Relaxed surfaces of Ni2V4O9 (Cc)

Miller indices refer to the conventional cell with roughly a = 9.6 Å, b = 5.0 Å, c = 12.3 Å, beta = 94.3°. A slab's termination, or an adsorbate's site, needn't be the most stable one. Unless it was free, the lattice is the bulk crystal's, which may come from another functional.

A (101) slab (12 Ni, 54 O and 24 V atoms, net moment 12 μB), relaxed in r2SCAN with the first 30 atoms held:
90
Lattice="4.9374 0 0 0 16.2757 0 0 0 24.1549" pbc="T T F"
O 3.303 2.635 10.903
O 4.103 10.773 10.903
O 4.153 5.308 11.011
O 3.316 7.993 10.972
O 3.253 13.446 11.011
O 4.09 16.131 10.972
V 2.504 0.752 11.387
V 0.064 3.409 11.419
V 2.521 6.195 11.363
V 4.902 8.89 11.387
V 2.405 11.546 11.419
V 4.885 14.332 11.363
O 0.891 1.936 11.984
O 1.514 4.697 12.017
O 0.914 7.321 12.024
O 1.577 10.074 11.984
O 0.955 12.835 12.017
O 1.555 15.459 12.024
Ni 4.886 0.369 12.829
Ni 2.469 3.128 12.806
V 0.013 5.818 12.795
Ni 2.52 8.507 12.829
Ni 0 11.266 12.806
V 2.456 13.956 12.795
O 3.111 1.184 13.215
O 4.243 3.938 13.221
O 4.295 9.322 13.215
O 3.163 12.076 13.221
O 3.247 6.588 13.252
O 4.16 14.725 13.252
O 1.012 4.774 7.319
O 1.533 7.506 7.294
O 1.456 12.912 7.319
O 0.936 15.643 7.294
O 1.65 2.089 7.421
O 0.819 10.227 7.421
V 2.35 0.324 7.834
V 0.119 8.462 7.834
V 0.118 3.097 7.863
V 2.309 5.845 7.861
V 2.35 11.234 7.863
V 0.16 13.983 7.861
O 3.95 6.905 8.19
O 3.456 15.043 8.19
O 3.996 1.536 8.282
O 3.436 4.208 8.33
O 3.41 9.674 8.282
O 3.97 12.346 8.33
V 2.546 2.667 9.13
V 4.86 10.805 9.13
Ni 4.915 5.406 9.176
Ni 2.499 8.128 9.165
Ni 2.492 13.544 9.176
Ni 4.907 16.266 9.165
O 1.776 0.767 9.603
O 0.798 3.451 9.622
O 1.754 6.194 9.597
O 0.693 8.905 9.603
O 1.671 11.589 9.622
O 0.715 14.331 9.597
O 0.82 5.749 14.514
O 1.649 13.887 14.514
O 0.804 0.289 14.578
O 1.619 2.972 14.573
O 1.665 8.427 14.578
O 0.85 11.11 14.573
V 2.481 1.205 14.974
V 4.925 9.343 14.974
V 0.061 3.89 15.117
V 2.518 6.534 15.063
V 2.407 12.028 15.117
V 4.888 14.672 15.063
O 4.047 2.322 15.698
O 3.371 5.056 15.69
O 3.359 10.46 15.698
O 4.036 13.194 15.69
O 3.976 7.881 15.785
O 3.43 16.019 15.785
V 0.227 0.756 16.3
Ni 0.049 6.266 16.329
V 2.241 8.894 16.3
Ni 2.42 14.404 16.329
Ni 2.405 3.476 16.351
Ni 0.063 11.614 16.351
O 0.701 4.393 16.686
O 1.755 7.145 16.729
O 1.767 12.531 16.686
O 0.714 15.283 16.729
O 1.627 1.668 16.824
O 0.842 9.805 16.824

A (20-3) slab (16 Ni, 72 O and 32 V atoms, net moment 16 μB), relaxed in r2SCAN with the first 49 atoms held:
120
Lattice="4.9374 0 0 2.4687 18.1203 0 0 0 28.5717" pbc="T T F"
O 1.635 2.129 11.695
V 2.456 3.86 11.677
O 5.58 7.071 11.937
V 4.885 5.302 12.012
Ni 2.469 0.24 12.242
O 6.451 11.9 12.161
O 5.785 16.57 12.171
V 4.874 1.635 12.482
O 4.16 3.424 12.459
O 3.36 8.322 12.653
O 4.153 12.922 12.743
Ni 4.988 14.728 12.738
V 2.434 16.18 13.08
O 3.163 17.969 13.063
O 1.555 4.673 13.157
O 5.772 9.424 13.321
V 4.95 11.154 13.304
V 2.521 12.596 13.639
O 6.764 14.365 13.564
O 3.424 1.074 13.788
O 4.09 5.744 13.798
Ni 4.937 7.535 13.869
V 2.532 8.93 14.109
O 3.247 10.719 14.086
O 4.046 15.617 14.28
O 0.785 2.097 14.37
Ni 4.886 3.903 14.365
V 2.504 5.354 14.707
O 1.775 7.143 14.69
O 5.851 11.968 14.784
V 4.925 0.329 14.93
O 6.572 16.718 14.948
O 3.111 3.54 15.191
V 2.416 1.771 15.266
O 3.983 8.368 15.415
O 3.316 13.039 15.425
Ni 2.469 14.83 15.495
V 4.874 16.225 15.736
O 4.16 18.013 15.713
O 0.891 4.791 15.907
O 1.684 9.391 15.997
Ni 2.52 11.197 15.992
V 4.902 12.649 16.334
O 5.631 14.438 16.317
O 4.024 1.142 16.411
O 3.303 5.893 16.575
V 2.481 7.623 16.557
O 4.295 10.834 16.818
V 4.99 9.065 16.893
O 3.293 8.041 7.436
O 4.111 12.563 7.385
Ni 4.904 14.192 7.735
O 1.544 4.485 7.851
O 5.628 9.048 7.925
Ni 4.875 10.826 8.045
O 6.717 13.998 8.128
V 2.612 12.44 8.433
O 4.075 5.695 8.517
V 4.776 7.367 8.518
V 2.347 8.741 8.638
O 2.993 10.557 8.564
O 4.11 15.354 8.942
O 0.799 1.952 8.954
Ni 4.943 3.782 8.97
V 2.352 5.131 9.115
O 1.595 6.945 9.231
O 5.857 11.781 9.436
O 6.614 16.597 9.545
Ni 4.931 0.216 9.587
O 3.164 3.375 9.765
V 2.265 1.658 9.902
O 3.973 8.185 9.933
V 2.501 14.866 9.891
O 3.291 12.959 10.077
O 4.305 17.916 10.212
V 5.025 16.156 10.349
O 0.961 4.593 10.524
O 1.611 9.232 10.55
Ni 2.444 10.998 10.653
O 5.781 14.295 10.782
V 5.007 12.538 10.912
O 3.986 1.058 11.018
Ni 2.399 7.41 11.113
O 3.262 5.625 11.184
O 4.241 10.676 11.436
V 4.976 8.897 11.476
O 3.387 15.534 11.504
O 3.478 15.633 17.047
O 1.622 2.201 17.074
Ni 2.491 3.992 17.14
V 4.991 5.375 17.346
O 5.724 7.207 17.368
Ni 2.427 0.373 17.591
O 6.444 12.014 17.553
O 5.756 16.656 17.687
O 4.257 3.655 17.988
V 4.98 1.795 18.058
O 3.412 8.46 18.081
O 4.179 13.177 18.229
V 4.922 15.006 18.34
O 3.107 18.065 18.435
V 2.546 16.374 18.486
O 1.512 4.925 18.68
Ni 4.804 11.305 18.667
O 5.662 9.549 18.823
V 2.458 12.775 18.863
O 6.618 14.491 19.026
O 3.339 1.228 19.163
Ni 5.071 7.689 19.207
O 4.176 5.959 19.37
V 2.453 9.283 19.428
O 3.064 11.055 19.647
O 4.034 15.644 19.617
O 0.837 2.496 19.842
V 5.079 4.339 19.962
V 2.552 2.316 20.228
V 2.43 5.756 20.154
O 1.9 7.533 20.154
O 3.344 3.846 20.647
O 1.005 4.986 21.277

A (10-2) slab (16 Ni, 72 O and 32 V atoms, net moment 16 μB), relaxed in r2SCAN with the first 54 atoms held:
120
Lattice="4.9374 0 0 0 21.8945 0 0 0 25.2875" pbc="T T F"
O 1.684 1.531 10.745
O 3.316 5.222 10.722
O 3.253 12.478 10.745
O 1.621 16.17 10.722
O 1.635 8.932 10.797
O 3.303 19.879 10.797
Ni 2.52 3.317 11.009
V 2.456 10.646 11.037
Ni 2.418 14.264 11.009
V 2.481 21.593 11.037
Ni 2.469 6.983 11.058
Ni 2.469 17.93 11.058
V 4.874 8.327 11.503
V 0.064 19.274 11.503
V 0.052 1.075 11.582
V 4.902 4.702 11.563
V 4.885 12.022 11.582
V 0.035 15.649 11.563
O 4.16 10.099 11.745
O 0.778 21.047 11.745
O 4.295 2.836 11.771
O 0.694 6.473 11.812
O 0.642 13.783 11.771
O 4.243 17.421 11.812
O 3.383 0.283 12.622
O 1.555 11.23 12.622
O 1.577 3.967 12.666
O 3.424 7.578 12.71
O 3.36 14.914 12.666
O 1.514 18.525 12.71
O 0.847 1.247 13.415
O 0.785 8.503 13.438
O 4.09 12.194 13.415
O 4.153 19.45 13.438
O 4.103 4.957 13.49
O 0.834 15.904 13.49
V 4.925 6.671 13.73
Ni 4.886 10.289 13.702
V 0.013 17.618 13.73
Ni 0.051 21.236 13.702
Ni 0 3.008 13.75
Ni 0 13.955 13.75
V 2.405 4.351 14.196
V 2.532 15.299 14.196
V 2.434 0.726 14.255
V 2.416 8.047 14.275
V 2.504 11.674 14.255
V 2.521 18.994 14.275
O 1.691 6.124 14.438
O 3.247 17.071 14.438
O 3.163 2.498 14.505
O 3.111 9.808 14.464
O 1.775 13.445 14.505
O 1.826 20.755 14.464
O 3.382 0.885 7.392
O 1.556 11.832 7.392
O 1.635 4.527 7.478
O 3.302 15.474 7.478
O 4.232 5.476 8.106
O 0.806 9.126 8.075
O 0.706 16.423 8.106
O 4.131 20.073 8.075
O 0.852 2.032 8.17
O 4.085 12.979 8.17
Ni 4.913 0.012 8.36
V 0.142 3.689 8.415
Ni 0.031 7.253 8.44
Ni 0.025 10.959 8.36
V 4.795 14.636 8.415
Ni 4.906 18.2 8.44
V 2.551 1.387 8.711
V 2.386 12.334 8.711
V 2.588 5.056 8.763
V 2.349 16.003 8.763
O 1.896 6.839 8.977
V 2.284 8.751 8.967
O 3.041 17.786 8.977
V 2.653 19.698 8.967
O 3.33 3.157 9.067
O 3.179 10.445 9.073
O 1.608 14.104 9.067
O 1.759 21.392 9.073
O 0.952 4.258 9.95
O 3.985 15.205 9.95
O 3.979 0.597 10.015
O 4.01 7.947 9.957
O 0.958 11.544 10.015
O 0.928 18.894 9.957
O 1.034 3.644 15.436
O 4.031 7.228 15.386
O 0.979 10.817 15.382
O 3.904 14.592 15.436
O 0.906 18.176 15.386
O 3.959 21.764 15.382
O 1.625 0.973 16.184
O 3.312 11.92 16.184
Ni 2.464 6.299 16.346
O 1.802 8.212 16.256
Ni 2.473 17.247 16.346
O 3.136 19.159 16.256
O 3.346 4.469 16.39
Ni 2.652 9.982 16.371
O 1.592 15.416 16.39
Ni 2.285 20.929 16.371
V 2.431 2.746 16.608
V 2.506 13.693 16.608
V 4.909 0.403 16.773
V 0.069 7.841 16.838
V 0.028 11.35 16.773
V 4.868 18.789 16.838
V 0.193 4.329 16.995
V 4.745 15.276 16.995
O 3.978 1.824 17.252
O 0.721 6.038 17.31
O 4.407 9.611 17.32
O 0.96 12.772 17.252
O 4.217 16.985 17.31
O 0.53 20.558 17.32
O 1.434 3.19 17.938
O 3.503 14.137 17.938

A (11-2) slab (12 Ni, 54 O and 24 V atoms, net moment 12 μB), relaxed in r2SCAN with the first 30 atoms held:
90
Lattice="5.3991 0 0 -0.0762 14.8148 0 0 0 24.2063" pbc="T T F"
O 3.059 8.228 10.92
O 0.281 14.008 10.939
O 3.062 3.28 11.026
O 0.338 4.073 10.952
O 0.334 9.044 11.029
O 2.959 13.196 11.037
V 1.23 7.376 11.344
V 3.917 9.914 11.282
V 1.203 12.349 11.343
V 3.92 0.021 11.421
V 1.197 2.57 11.376
V 3.909 4.976 11.395
O 2.381 5.87 11.996
O 5.109 6.428 11.984
O 5.089 11.378 12.049
O 2.42 0.979 12.058
O 5.085 1.595 12.066
O 2.342 10.733 12.057
V 3.55 2.457 12.843
Ni 0.864 4.918 12.848
Ni 3.563 7.399 12.777
V 0.824 9.852 12.824
Ni 3.526 12.325 12.848
Ni 0.855 0.043 12.852
O 1.597 8.148 13.231
O 4.364 9.167 13.215
O 4.267 14.12 13.246
O 1.688 3.144 13.261
O 4.317 4.155 13.287
O 1.557 13.05 13.278
O 2.537 1.504 7.283
O 5.196 5.855 7.256
O 5.102 10.75 7.273
O 2.386 11.437 7.305
O 5.271 0.876 7.428
O 2.533 6.534 7.418
V 3.574 5.054 7.848
V 0.771 7.287 7.786
V 3.512 10.138 7.807
V 0.751 12.256 7.836
V 3.515 0.174 7.861
V 0.849 2.4 7.852
O 4.675 3.441 8.232
O 1.992 3.965 8.203
O 4.615 8.352 8.335
O 1.994 8.902 8.273
O 4.578 13.35 8.256
O 1.856 13.899 8.356
Ni 0.478 4.888 9.13
V 3.088 7.463 9.134
Ni 3.161 2.527 9.178
Ni 0.436 9.812 9.181
Ni 3.046 12.444 9.215
V 0.337 14.796 9.18
O 3.936 0.742 9.621
O 1.216 1.717 9.621
O 3.85 5.722 9.594
O 1.208 6.686 9.57
O 3.812 10.658 9.575
O 1.097 11.621 9.604
O 3.441 1.64 14.538
O 0.727 0.874 14.586
O 0.736 5.775 14.61
O 3.443 6.587 14.589
O 0.781 10.678 14.552
O 3.509 11.492 14.629
V 4.247 4.94 15.046
V 1.679 7.451 15.015
V 4.381 9.799 14.99
V 1.544 12.409 14.972
V 4.359 0.013 15.101
V 1.612 2.424 15.152
O 2.73 4.084 15.711
O 2.86 8.956 15.734
O 0 13.228 15.714
O 2.774 13.841 15.729
O 0.143 3.451 15.76
O 0.177 8.354 15.752
Ni 1.264 0.055 16.346
Ni 3.962 2.424 16.346
V 1.191 5.211 16.338
Ni 3.979 7.361 16.376
Ni 1.277 9.967 16.395
V 3.851 12.085 16.363
O 4.794 0.7 16.698
O 2.121 1.777 16.724
O 4.864 5.642 16.776
O 4.838 10.747 16.838
O 2.151 11.672 16.78
O 2.125 6.587 16.85

A (10-1) slab (12 Ni, 54 O and 24 V atoms, net moment 12 μB), relaxed in r2SCAN with the first 36 atoms held:
90
Lattice="4.9374 0 0 0 14.9477 0 0 0 26.3247" pbc="T T F"
O 3.383 1.79 11.153
Ni 0 4.738 11.224
V 2.405 6.152 11.156
O 4.024 9.264 11.153
Ni 2.469 12.212 11.224
V 0.064 13.626 11.156
O 0.847 2.975 11.546
O 1.621 10.449 11.546
O 3.163 4.534 12.112
O 4.243 12.008 12.112
Ni 0.051 1.301 12.5
V 2.434 2.792 12.518
Ni 2.418 8.775 12.5
V 0.035 10.266 12.518
O 0.955 5.888 12.552
O 1.514 13.362 12.552
O 3.253 7.013 12.897
O 4.153 14.487 12.897
O 1.826 1.127 13.385
O 0.642 8.6 13.385
O 4.046 2.504 13.811
V 2.456 5.41 13.83
V 4.885 6.89 13.843
O 3.36 9.978 13.811
V 0.013 12.883 13.83
V 2.521 14.364 13.843
O 1.635 3.724 14.224
O 0.834 11.198 14.224
O 4.16 5.155 14.688
O 3.247 12.629 14.688
V 4.874 3.414 15.1
O 1.555 6.526 15.098
V 2.532 10.888 15.1
O 0.914 14 15.098
Ni 2.469 2 15.169
Ni 0 9.474 15.169
O 3.278 5.552 7.642
O 4.128 13.026 7.642
Ni 2.478 7.217 7.703
Ni 4.928 14.691 7.703
O 0.68 7.061 8.138
O 1.788 14.535 8.138
O 4.093 1.077 8.668
Ni 2.498 4.036 8.668
V 4.75 5.598 8.724
O 3.314 8.551 8.668
Ni 4.908 11.509 8.668
V 2.657 13.072 8.724
O 1.681 2.37 8.986
O 0.787 9.844 8.986
O 4.344 3.836 9.316
O 3.062 11.31 9.316
V 2.497 0.769 9.713
V 4.909 8.242 9.713
V 0.105 2.118 9.886
O 1.536 5.201 9.87
V 2.363 9.592 9.886
O 0.932 12.675 9.87
O 4.109 6.445 10.264
O 3.297 13.919 10.264
O 0.841 0.416 10.697
O 1.628 7.89 10.697
O 3.328 0.241 15.493
O 4.078 7.715 15.493
O 0.703 1.821 16.082
O 1.766 9.295 16.082
Ni 4.886 6.068 16.391
Ni 2.521 13.542 16.391
V 4.907 0.078 16.531
O 3.435 3.182 16.489
V 2.499 7.551 16.531
O 3.971 10.656 16.489
O 0.788 4.318 16.913
O 1.681 11.792 16.913
O 3.12 5.869 17.307
O 4.286 13.343 17.307
V 2.52 4.257 17.741
V 4.886 11.731 17.741
O 0.864 7.202 17.773
O 1.605 14.675 17.773
V 4.814 2.901 17.869
V 2.593 10.374 17.869
O 4.104 1.091 18.139
O 3.302 8.565 18.139
V 2.404 0.988 18.602
V 0.065 8.462 18.602
O 1.596 2.562 18.686
O 0.872 10.036 18.686
O 3.95 3.787 19.03
O 3.457 11.261 19.03

A (11-1) slab (12 Ni, 54 O and 24 V atoms, net moment 12 μB), relaxed in r2SCAN with the first 30 atoms held:
90
Lattice="5.3991 0 0 2.1815 12.8829 0 0 0 26.6936" pbc="T T F"
O 5.32 0.28 11.465
O 2.596 1.062 11.618
Ni 2.642 7.114 11.583
V 5.636 12.384 11.601
O 6.86 10.665 11.805
O 4.125 11.253 11.987
O 6.073 7.688 12.2
V 0.767 1.804 12.299
Ni 5.294 9.542 12.303
O 3.384 8.724 12.472
O 5.317 5.057 12.761
V 3.488 4.12 12.928
V 2.59 11.861 12.976
O 4.638 2.491 13.128
O 2.592 5.809 13.097
O 1.968 3.03 13.274
V 6.174 6.572 13.585
O 6.127 12.401 13.571
Ni 3.122 1.337 13.676
O 1.176 0.482 13.881
Ni 5.82 3.737 14.309
V 3.461 8.89 14.332
O 5.217 9.79 14.277
O 2.538 10.596 14.412
O 4.6 7.138 14.56
O 1.947 7.759 14.735
O 3.854 4.327 14.956
V 3.082 6.077 15.047
V 6.101 11.254 15.109
O 1.223 5.31 15.228
O 4.373 11.789 7.382
O 6.974 12.527 7.434
O 3.606 9.469 7.624
V 2.637 11.123 7.649
Ni 4.853 6.012 7.707
O 6.488 9.908 7.844
O 3.039 6.398 8.033
Ni 2.232 8.178 8.136
V 3.119 0.349 8.226
O 5.818 7.377 8.373
O 2.07 3.797 8.644
V 5.005 10.348 8.578
O 1.528 1.2 8.834
O 4.817 4.482 8.845
V 5.791 2.776 8.914
O 4.218 1.758 9.017
V 2.914 5.151 9.336
Ni 5.403 0.057 9.507
O 2.987 11.153 9.47
O 5.615 11.991 9.659
Ni 2.711 2.415 10.147
O 2.089 8.499 10.097
V 5.708 7.58 10.159
O 4.781 9.266 10.191
O 1.456 5.864 10.378
O 4.184 6.432 10.533
O 0.67 3.031 10.787
V 5.287 4.833 10.857
V 2.968 9.915 10.933
O 3.468 3.997 11.041
O 3.074 1.589 15.655
Ni 5.742 8.434 15.749
V 1.232 0.769 15.761
O 5.766 2.424 15.829
O 4.61 12.013 16.049
O 7.266 12.564 16.2
O 3.83 9.027 16.403
V 3.95 3.114 16.465
Ni 3.049 10.845 16.487
O 6.53 10.034 16.635
O 3.076 6.427 16.948
V 1.264 5.426 17.108
V 3.649 0.474 17.189
O 5.816 7.119 17.206
O 2.465 3.799 17.419
O 5.157 4.391 17.563
O 1.729 0.915 17.841
Ni 0.851 2.698 17.777
O 4.43 1.798 18.018
V 3.713 8.035 17.996
V 6.563 10.156 18.426
Ni 3.551 5.182 18.462
O 2.809 11.123 18.606
O 5.68 11.92 18.629
O 2.211 8.516 18.775
O 5.151 9.037 18.931
V 6.078 7.21 19.025
V 3.98 12.359 18.973
O 1.712 5.808 19.129
O 4.386 6.711 19.34
